Relaxed structures: Pm-3m LuMg(100) on Fm-3m CrN(100)

5 cells of LuMg(100) on 4 of CrN(100), with [02-1] along [001]; the film is strained by +1.8% and −1.7% in the plane and +0.1% along its normal. The learned potential PET-MAD placed the film on the substrate, for up to three pairs of terminations. DFT then relaxed up to 6 Å on each side of the interface, with the rest of the substrate held and the rest of the film rigid, and the same atoms of each slab alone.

The strained slab of Pm-3m LuMg(100) alone (20 Lu and 20 Mg atoms), relaxed in r2SCAN+rVV10:
40
Lattice="5.9706 5.7655 0 -5.9706 5.7655 0 0 0 25.92" pbc="T T F"
Lu 0.865 1.411 6.617
Lu 2.059 4.87 6.617
Lu -1.523 6.023 6.617
Lu 3.253 8.33 6.617
Lu -0.329 9.483 6.617
Mg -0.329 3.717 8.364
Mg -3.912 4.87 8.364
Mg 4.447 6.023 8.364
Mg 0.865 7.177 8.364
Mg -2.718 8.33 8.364
Lu 0.865 1.411 10.174
Lu 2.059 4.87 10.174
Lu -1.524 6.023 10.174
Lu 3.253 8.329 10.174
Lu -0.329 9.483 10.174
Mg -0.33 3.717 11.987
Mg -3.912 4.87 11.987
Mg 4.447 6.023 11.987
Mg 0.864 7.176 11.987
Mg -2.718 8.33 11.987
Lu 0.864 1.411 13.844
Lu 2.058 4.87 13.844
Lu -1.524 6.023 13.844
Lu 3.252 8.329 13.844
Lu -0.33 9.483 13.844
Mg -0.329 3.714 15.658
Mg -3.912 4.867 15.658
Mg 4.447 6.02 15.658
Mg 0.865 7.173 15.658
Mg -2.717 8.327 15.658
Lu 0.865 1.409 17.508
Lu 2.059 4.868 17.508
Lu -1.523 6.021 17.508
Lu 3.253 8.327 17.508
Lu -0.329 9.48 17.508
Mg -0.331 3.711 19.408
Mg -3.914 4.864 19.408
Mg 4.445 6.017 19.408
Mg 0.863 7.171 19.408
Mg -2.72 8.324 19.408

The interface (88 Cr, 20 Lu, 20 Mg and 88 N atoms), relaxed in r2SCAN+rVV10:
216
Lattice="5.9706 5.7655 0 -5.9706 5.7655 0 0 0 50.4" pbc="T T F"
Cr 0 1.839 7.239
N -1.493 3.28 7.239
N 1.493 3.28 7.239
Cr -2.985 4.722 7.239
Cr 0 4.722 7.239
Cr 2.985 4.721 7.239
N -4.478 6.163 7.239
N -1.493 6.163 7.239
N 1.493 6.163 7.239
N 4.478 6.163 7.239
Cr -2.985 7.604 7.239
Cr 0 7.604 7.239
Cr 2.985 7.604 7.239
N -1.493 9.046 7.239
N 1.493 9.046 7.239
Cr 0 10.487 7.239
N 0 1.943 9.311
Cr -1.493 3.385 9.311
Cr 1.493 3.385 9.311
N -2.985 4.826 9.311
N 0 4.826 9.311
N 2.985 4.826 9.311
Cr -4.478 6.267 9.311
Cr -1.493 6.267 9.311
Cr 1.493 6.267 9.311
Cr 4.478 6.267 9.311
N -2.985 7.709 9.311
N 0 7.709 9.311
N 2.985 7.709 9.311
Cr -1.493 9.15 9.311
Cr 1.493 9.15 9.311
N 0 10.591 9.311
Cr 0 2.048 11.384
N -1.493 3.489 11.384
N 1.493 3.489 11.384
Cr -2.985 4.93 11.384
Cr 0 4.93 11.384
Cr 2.985 4.93 11.384
N -4.478 6.372 11.384
N -1.493 6.372 11.384
N 1.493 6.372 11.384
N 4.478 6.372 11.384
Cr -2.985 7.813 11.384
Cr 0 7.813 11.384
Cr 2.985 7.813 11.384
N -1.493 9.254 11.384
N 1.493 9.254 11.384
Cr 0 10.696 11.384
N 0 2.152 13.456
Cr -1.493 3.593 13.456
Cr 1.493 3.593 13.456
N -2.985 5.035 13.456
N 0 5.035 13.456
N 2.985 5.035 13.456
Cr -4.478 6.476 13.456
Cr -1.493 6.476 13.456
Cr 1.493 6.476 13.456
Cr 4.478 6.476 13.456
N -2.985 7.918 13.456
N 0 7.918 13.456
N 2.985 7.918 13.456
Cr -1.493 9.359 13.456
Cr 1.493 9.359 13.456
N 0 10.8 13.456
Cr 0 2.256 15.528
N -1.493 3.698 15.528
N 1.493 3.698 15.528
Cr -2.985 5.139 15.528
Cr 0 5.139 15.528
Cr 2.985 5.139 15.528
N -4.478 6.581 15.528
N -1.493 6.581 15.528
N 1.493 6.581 15.528
N 4.478 6.58 15.528
Cr -2.985 8.022 15.528
Cr 0 8.022 15.528
Cr 2.985 8.022 15.528
N -1.493 9.463 15.528
N 1.493 9.463 15.528
Cr 0 10.905 15.528
N 0 2.361 17.601
Cr -1.493 3.802 17.601
Cr 1.493 3.802 17.601
N -2.985 5.244 17.601
N 0 5.244 17.601
N 2.985 5.244 17.601
Cr -4.478 6.685 17.601
Cr -1.493 6.685 17.601
Cr 1.493 6.685 17.601
Cr 4.478 6.685 17.601
N -2.985 8.126 17.601
N 0 8.126 17.601
N 2.985 8.126 17.601
Cr -1.493 9.568 17.601
Cr 1.493 9.568 17.601
N 0 11.009 17.601
Cr 0 2.465 19.673
N -1.493 3.907 19.673
N 1.493 3.907 19.673
Cr -2.985 5.348 19.673
Cr 0 5.348 19.673
Cr 2.985 5.348 19.673
N -4.478 6.789 19.673
N -1.493 6.789 19.673
N 1.493 6.789 19.673
N 4.478 6.789 19.673
Cr -2.985 8.231 19.673
Cr 0 8.231 19.673
Cr 2.985 8.231 19.673
N -1.493 9.672 19.673
N 1.493 9.672 19.673
Cr 0 11.113 19.673
N 0 2.57 21.745
Cr -1.493 4.011 21.745
Cr 1.493 4.011 21.745
N -2.985 5.452 21.745
N 0 5.452 21.745
N 2.985 5.452 21.745
Cr -4.478 6.894 21.745
Cr -1.493 6.894 21.745
Cr 1.493 6.894 21.745
Cr 4.478 6.894 21.745
N -2.985 8.335 21.745
N 0 8.335 21.745
N 2.985 8.335 21.745
Cr -1.493 9.776 21.745
Cr 1.493 9.776 21.745
N 0 11.218 21.745
Cr 0.001 2.674 23.809
N -1.495 4.114 23.813
N 1.495 4.112 23.804
Cr -2.988 5.553 23.818
Cr -0.004 5.555 23.806
Cr 2.989 5.558 23.794
N -4.476 6.997 23.815
N -1.494 6.994 23.813
N 1.492 6.996 23.793
N 4.478 6.998 23.796
Cr -2.981 8.436 23.812
Cr -0.001 8.439 23.809
Cr 2.982 8.444 23.807
N -1.491 9.88 23.791
N 1.491 9.881 23.813
Cr 0.002 11.323 23.811
N 0.006 2.776 25.886
Cr -1.504 4.207 25.904
Cr 1.505 4.209 25.874
N -0.003 5.645 25.875
N -2.989 5.652 25.917
N 2.988 5.653 25.877
Cr -4.468 7.101 25.908
Cr -1.499 7.085 25.898
Cr 1.484 7.097 25.863
Cr 4.488 7.117 25.86
N -2.976 8.539 25.895
N -0.005 8.535 25.882
N 2.976 8.542 25.879
Cr -1.485 9.98 25.878
Cr 1.481 9.985 25.904
N 0.003 11.433 25.886
Cr 3.051 5.841 27.837
Cr -0.037 0.059 27.927
N -1.504 1.473 27.914
Cr 0.001 2.88 27.919
N 1.528 4.348 27.926
N 4.491 4.357 27.91
Cr 0.03 5.766 27.885
N 1.49 7.193 27.905
Cr -0.018 8.627 27.915
Cr 2.923 8.594 27.905
N 1.507 1.47 27.983
N -1.509 4.301 27.974
Cr -3.002 5.748 27.983
N -1.481 7.182 27.977
Cr -2.937 8.692 27.95
N 1.446 10.093 27.974
Mg 1.698 4.715 29.947
Mg 1.556 1.679 30.112
Mg -1.637 3.796 30.05
Mg -1.221 6.933 30.084
Mg 0.993 10.108 30.058
Lu -0.912 0.899 31.941
Lu 1.507 7.604 31.895
Lu -2.157 9.04 32.118
Lu -3.178 5.499 32.315
Lu 0.249 4.279 32.462
Mg 0.319 10.053 33.902
Mg 1.489 1.959 34.012
Mg -2.161 3.058 33.984
Mg 2.725 5.534 34.004
Mg -0.857 6.747 33.996
Lu -0.89 0.86 35.795
Lu 0.304 4.319 35.795
Lu -3.278 5.472 35.795
Lu 1.498 7.778 35.795
Lu -2.084 8.931 35.795
Mg 1.498 2.013 37.652
Mg -2.084 3.166 37.652
Mg 2.692 5.472 37.652
Mg -0.89 6.625 37.652
Mg 0.304 10.084 37.652
Lu -0.891 0.861 39.478
Lu 0.303 4.32 39.478
Lu -3.279 5.473 39.478
Lu 1.498 7.779 39.478
Lu -2.085 8.932 39.478
Mg 1.502 2.014 41.303
Mg -2.081 3.167 41.303
Mg 2.696 5.473 41.303
Mg -0.887 6.627 41.303
Mg 0.307 10.086 41.303
Lu -0.884 0.859 43.128
Lu 0.31 4.318 43.128
Lu -3.272 5.471 43.128
Lu 1.504 7.777 43.128
Lu -2.078 8.93 43.128

The strained slab of Pm-3m LuMg(100) alone (20 Lu and 20 Mg atoms), relaxed in r2SCAN+rVV10:
40
Lattice="5.9706 5.7655 0 -5.9706 5.7655 0 0 0 25.92" pbc="T T F"
Mg 1.493 1.98 6.453
Mg -2.087 3.132 6.454
Mg 2.688 5.438 6.454
Mg -0.892 6.591 6.453
Mg 0.3 10.05 6.453
Lu 0.301 4.286 8.439
Lu -3.283 5.439 8.438
Lu 5.078 6.591 8.438
Lu 1.494 7.745 8.438
Lu -2.088 8.897 8.438
Mg 1.495 1.98 10.274
Mg -2.088 3.133 10.273
Mg 2.689 5.439 10.273
Mg -0.894 6.592 10.273
Mg 0.3 10.051 10.273
Lu 0.3 4.286 12.072
Lu -3.282 5.439 12.072
Lu 5.077 6.592 12.072
Lu 1.495 7.745 12.072
Lu -2.088 8.898 12.072
Mg 1.495 1.98 13.929
Mg -2.088 3.133 13.929
Mg 2.689 5.439 13.929
Mg -0.894 6.592 13.929
Mg 0.3 10.051 13.929
Lu 0.3 4.287 15.756
Lu -3.282 5.44 15.756
Lu 5.076 6.593 15.756
Lu 1.494 7.746 15.756
Lu -2.088 8.899 15.756
Mg 1.498 1.981 17.581
Mg -2.084 3.134 17.581
Mg 2.692 5.44 17.581
Mg -0.89 6.593 17.581
Mg 0.304 10.053 17.581
Lu 0.307 4.285 19.405
Lu -3.276 5.438 19.405
Lu 5.083 6.591 19.405
Lu 1.501 7.744 19.405
Lu -2.082 8.897 19.405
